Relaxed structures from a DFT study of RuI adsorbed on Ru/Si-terminated CsCl-type RuSi(110)

They can include metastable forms and reference structures, such as a clean host or a free molecule. Learned potentials proposed many of the starting structures, and made any amorphous part.

A slab (IRu33Si32, net moment 0.9 μB), relaxed in rev-vdW-DF2 with the first 32 atoms held:
66
Lattice="10.1525 0 0 -3.3842 9.5719 0 0 0 22.5" pbc="T T F"
Ru 0.846 1.196 6
Si 3.384 1.196 6
Ru 5.922 1.196 6
Si 8.46 1.196 6
Si 0 3.59 6
Ru 2.538 3.59 6
Si 5.076 3.59 6
Ru 7.614 3.59 6
Ru -0.846 5.982 6
Si 1.692 5.982 6
Ru 4.23 5.982 6
Si 6.768 5.982 6
Si -1.692 8.375 6
Ru 0.846 8.375 6
Si 3.384 8.375 6
Ru 5.922 8.375 6
Si 0 0 8.072
Ru 2.538 0 8.072
Si 5.076 0 8.072
Ru 7.614 0 8.072
Ru -0.846 2.393 8.072
Si 1.692 2.393 8.072
Ru 4.23 2.393 8.072
Si 6.768 2.393 8.072
Si -1.692 4.786 8.072
Ru 0.846 4.786 8.072
Si 3.384 4.786 8.072
Ru 5.922 4.786 8.072
Ru -2.538 7.179 8.072
Si 0 7.179 8.072
Ru 2.538 7.179 8.072
Si 5.076 7.179 8.072
Ru 0.842 1.195 10.079
Ru 5.921 1.197 10.071
Ru 2.554 3.578 10.067
Ru 7.624 3.597 10.097
Ru -0.873 6.002 10.135
Ru 4.231 5.987 10.079
Ru 0.842 8.364 10.097
Ru 5.931 8.369 10.096
Si 3.394 1.199 10.167
Si 8.453 1.201 10.172
Si 0.011 3.584 10.199
Si 5.077 3.58 10.167
Si 1.701 5.975 10.198
Si 6.765 5.99 10.223
Si -1.7 8.377 10.223
Si 3.378 8.381 10.172
Ru 7.594 0.015 12.11
Ru 2.555 0.062 12.116
Ru 4.244 2.383 12.119
Ru 9.306 2.354 12.127
Ru 5.869 4.75 12.116
Ru 2.575 7.193 12.126
Si 10.14 0.006 12.212
Ru 0.89 4.757 12.152
Si 5.066 7.188 12.212
Ru 7.519 7.247 12.238
Si 5.097 0.027 12.32
Si 1.708 2.444 12.263
Si 6.749 2.364 12.32
Si 8.328 4.62 12.27
Si 3.342 4.754 12.264
Si 0.111 7.356 12.271
Ru -0.749 5.91 13.794
I 7.47 7.299 15.016

A slab (IRu33Si32, net moment 0.7 μB), relaxed in rev-vdW-DF2 with the first 32 atoms held:
66
Lattice="10.1525 0 0 -3.3842 9.5719 0 0 0 22.5" pbc="T T F"
Ru 0.846 1.196 6
Si 3.384 1.196 6
Ru 5.922 1.196 6
Si 8.46 1.196 6
Si 0 3.59 6
Ru 2.538 3.59 6
Si 5.076 3.59 6
Ru 7.614 3.59 6
Ru -0.846 5.982 6
Si 1.692 5.982 6
Ru 4.23 5.982 6
Si 6.768 5.982 6
Si -1.692 8.375 6
Ru 0.846 8.375 6
Si 3.384 8.375 6
Ru 5.922 8.375 6
Si 0 0 8.072
Ru 2.538 0 8.072
Si 5.076 0 8.072
Ru 7.614 0 8.072
Ru -0.846 2.393 8.072
Si 1.692 2.393 8.072
Ru 4.23 2.393 8.072
Si 6.768 2.393 8.072
Si -1.692 4.786 8.072
Ru 0.846 4.786 8.072
Si 3.384 4.786 8.072
Ru 5.922 4.786 8.072
Ru -2.538 7.179 8.072
Si 0 7.179 8.072
Ru 2.538 7.179 8.072
Si 5.076 7.179 8.072
Ru 0.833 1.228 10.104
Ru 5.911 1.213 10.074
Ru 2.544 3.596 10.085
Ru 7.641 3.579 10.104
Ru -0.834 5.966 10.081
Ru 4.245 6.004 10.099
Ru 0.851 8.375 10.069
Ru 5.939 8.392 10.109
Si 3.391 1.205 10.165
Si 8.433 1.187 10.215
Si 0.003 3.587 10.201
Si 5.07 3.596 10.181
Si 1.69 5.968 10.165
Si 6.778 5.984 10.214
Si -1.675 8.347 10.188
Si 3.374 8.375 10.203
Ru 2.586 0.021 12.098
Ru 4.21 2.397 12.131
Ru 0.857 4.76 12.126
Ru 5.921 4.76 12.128
Ru 2.471 7.131 12.119
Ru 4.136 9.57 12.146
Si 0.155 0.086 12.162
Si 6.718 2.363 12.205
Ru 9.251 2.37 12.204
Ru -2.492 7.149 12.162
Si 1.695 2.401 12.283
Si -1.687 4.81 12.257
Si 3.38 4.762 12.307
Si -0.048 7.154 12.256
Si 1.709 9.566 12.262
Si 4.91 7.026 12.357
Ru 5.979 8.448 13.805
I 9.012 1.353 14.856

A slab (IRu33Si32, net moment 0.4 μB), relaxed in rev-vdW-DF2 with the first 32 atoms held:
66
Lattice="10.1525 0 0 -3.3842 9.5719 0 0 0 22.5" pbc="T T F"
Ru 0.846 1.196 6
Si 3.384 1.196 6
Ru 5.922 1.196 6
Si 8.46 1.196 6
Si 0 3.59 6
Ru 2.538 3.59 6
Si 5.076 3.59 6
Ru 7.614 3.59 6
Ru -0.846 5.982 6
Si 1.692 5.982 6
Ru 4.23 5.982 6
Si 6.768 5.982 6
Si -1.692 8.375 6
Ru 0.846 8.375 6
Si 3.384 8.375 6
Ru 5.922 8.375 6
Si 0 0 8.072
Ru 2.538 0 8.072
Si 5.076 0 8.072
Ru 7.614 0 8.072
Ru -0.846 2.393 8.072
Si 1.692 2.393 8.072
Ru 4.23 2.393 8.072
Si 6.768 2.393 8.072
Si -1.692 4.786 8.072
Ru 0.846 4.786 8.072
Si 3.384 4.786 8.072
Ru 5.922 4.786 8.072
Ru -2.538 7.179 8.072
Si 0 7.179 8.072
Ru 2.538 7.179 8.072
Si 5.076 7.179 8.072
Ru 0.863 1.182 10.099
Ru 5.902 1.188 10.126
Ru 2.531 3.595 10.084
Ru 7.597 3.57 10.098
Ru -0.855 5.977 10.077
Ru 4.231 5.976 10.07
Ru 0.825 8.377 10.1
Ru 5.949 8.371 10.073
Si 3.385 1.213 10.215
Si 8.465 1.181 10.213
Si -0.018 3.594 10.178
Si 5.065 3.59 10.224
Si 1.68 5.976 10.164
Si 6.776 5.988 10.162
Si -1.688 8.368 10.197
Si 3.409 8.357 10.181
Ru -0.823 2.393 12.128
Ru 0.819 4.811 12.122
Ru 5.932 4.865 12.118
Ru 2.532 7.119 12.102
Ru -2.52 7.166 12.124
Ru 2.548 0.029 12.187
Ru 4.123 2.449 12.206
Si 1.654 2.454 12.168
Si 1.673 9.393 12.19
Ru 4.273 9.503 12.151
Si 6.877 2.641 12.312
Si -1.67 4.804 12.327
Si 3.387 4.774 12.255
Si -0.009 7.179 12.297
Si 5.086 7.223 12.267
Si 6.748 9.554 12.254
Ru 5.998 1.163 13.768
I 3.442 1.155 14.713

A slab (IRu33Si32), relaxed in rev-vdW-DF2 with the first 32 atoms held:
66
Lattice="10.1525 0 0 -3.3842 9.5719 0 0 0 22.5" pbc="T T F"
Ru 0.846 1.196 6
Si 3.384 1.196 6
Ru 5.922 1.196 6
Si 8.46 1.196 6
Si 0 3.59 6
Ru 2.538 3.59 6
Si 5.076 3.59 6
Ru 7.614 3.59 6
Ru -0.846 5.982 6
Si 1.692 5.982 6
Ru 4.23 5.982 6
Si 6.768 5.982 6
Si -1.692 8.375 6
Ru 0.846 8.375 6
Si 3.384 8.375 6
Ru 5.922 8.375 6
Si 0 0 8.072
Ru 2.538 0 8.072
Si 5.076 0 8.072
Ru 7.614 0 8.072
Ru -0.846 2.393 8.072
Si 1.692 2.393 8.072
Ru 4.23 2.393 8.072
Si 6.768 2.393 8.072
Si -1.692 4.786 8.072
Ru 0.846 4.786 8.072
Si 3.384 4.786 8.072
Ru 5.922 4.786 8.072
Ru -2.538 7.179 8.072
Si 0 7.179 8.072
Ru 2.538 7.179 8.072
Si 5.076 7.179 8.072
Ru 0.839 1.198 10.095
Ru 5.919 1.199 10.083
Ru 2.542 3.587 10.079
Ru 7.611 3.591 10.076
Ru -0.841 5.979 10.079
Ru 4.227 5.988 10.096
Ru 0.843 8.378 10.076
Ru 5.932 8.368 10.122
Si 3.385 1.201 10.169
Si 8.449 1.194 10.207
Si 0.005 3.593 10.165
Si 5.073 3.587 10.169
Si 1.69 5.977 10.165
Si 6.779 5.984 10.208
Si -1.691 8.365 10.208
Si 3.382 8.387 10.207
Ru 2.581 0.03 12.116
Ru 4.225 2.397 12.12
Ru -0.854 2.471 12.118
Ru 5.909 4.735 12.117
Ru 0.866 4.772 12.115
Ru 2.461 7.16 12.118
Si 5.124 0.013 12.25
Ru 7.591 0.017 12.159
Si 6.772 2.343 12.249
Ru -2.477 7.136 12.183
Si -0.046 7.161 12.25
Si 0.148 0.289 12.3
Si 1.723 2.435 12.322
Si 3.356 4.743 12.322
Si -1.69 4.835 12.251
Si 4.853 6.942 12.3
Ru 6.032 8.297 13.686
I 6.164 8.205 16.212

A slab (IRu33Si32, net moment 1 μB), relaxed in rev-vdW-DF2 with the first 32 atoms held:
66
Lattice="10.1525 0 0 -3.3842 9.5719 0 0 0 22.5" pbc="T T F"
Ru 0.846 1.196 6
Si 3.384 1.196 6
Ru 5.922 1.196 6
Si 8.46 1.196 6
Si 0 3.59 6
Ru 2.538 3.59 6
Si 5.076 3.59 6
Ru 7.614 3.59 6
Ru -0.846 5.982 6
Si 1.692 5.982 6
Ru 4.23 5.982 6
Si 6.768 5.982 6
Si -1.692 8.375 6
Ru 0.846 8.375 6
Si 3.384 8.375 6
Ru 5.922 8.375 6
Si 0 0 8.072
Ru 2.538 0 8.072
Si 5.076 0 8.072
Ru 7.614 0 8.072
Ru -0.846 2.393 8.072
Si 1.692 2.393 8.072
Ru 4.23 2.393 8.072
Si 6.768 2.393 8.072
Si -1.692 4.786 8.072
Ru 0.846 4.786 8.072
Si 3.384 4.786 8.072
Ru 5.922 4.786 8.072
Ru -2.538 7.179 8.072
Si 0 7.179 8.072
Ru 2.538 7.179 8.072
Si 5.076 7.179 8.072
Ru 0.857 1.179 10.07
Ru 5.923 1.154 10.112
Ru 7.603 3.547 10.097
Ru 2.528 3.6 10.066
Ru -0.871 5.962 10.101
Ru 4.229 5.992 10.095
Ru 0.841 8.36 10.086
Ru 5.889 8.388 10.106
Si 3.375 1.19 10.159
Si 8.489 1.203 10.221
Si 0.012 3.616 10.174
Si 5.064 3.63 10.185
Si 1.697 5.999 10.17
Si 6.776 5.982 10.209
Si -1.682 8.378 10.176
Si 3.387 8.381 10.208
Ru 2.572 0 12.129
Si 6.525 2.345 12.139
Ru -0.717 2.438 12.14
Ru 4.147 2.399 12.095
Ru 0.887 4.84 12.12
Ru -2.537 7.238 12.128
Ru 2.539 7.202 12.13
Ru 7.671 0.04 12.221
Si 0.054 0.072 12.224
Ru 5.94 4.819 12.15
Si 5.079 7.173 12.247
Si 1.678 2.383 12.279
Si 3.437 4.818 12.255
Si 0.002 7.194 12.307
Si 1.688 9.567 12.28
Si -1.579 5.003 12.479
Ru 7.739 3.211 13.781
I 7.844 0.792 14.968
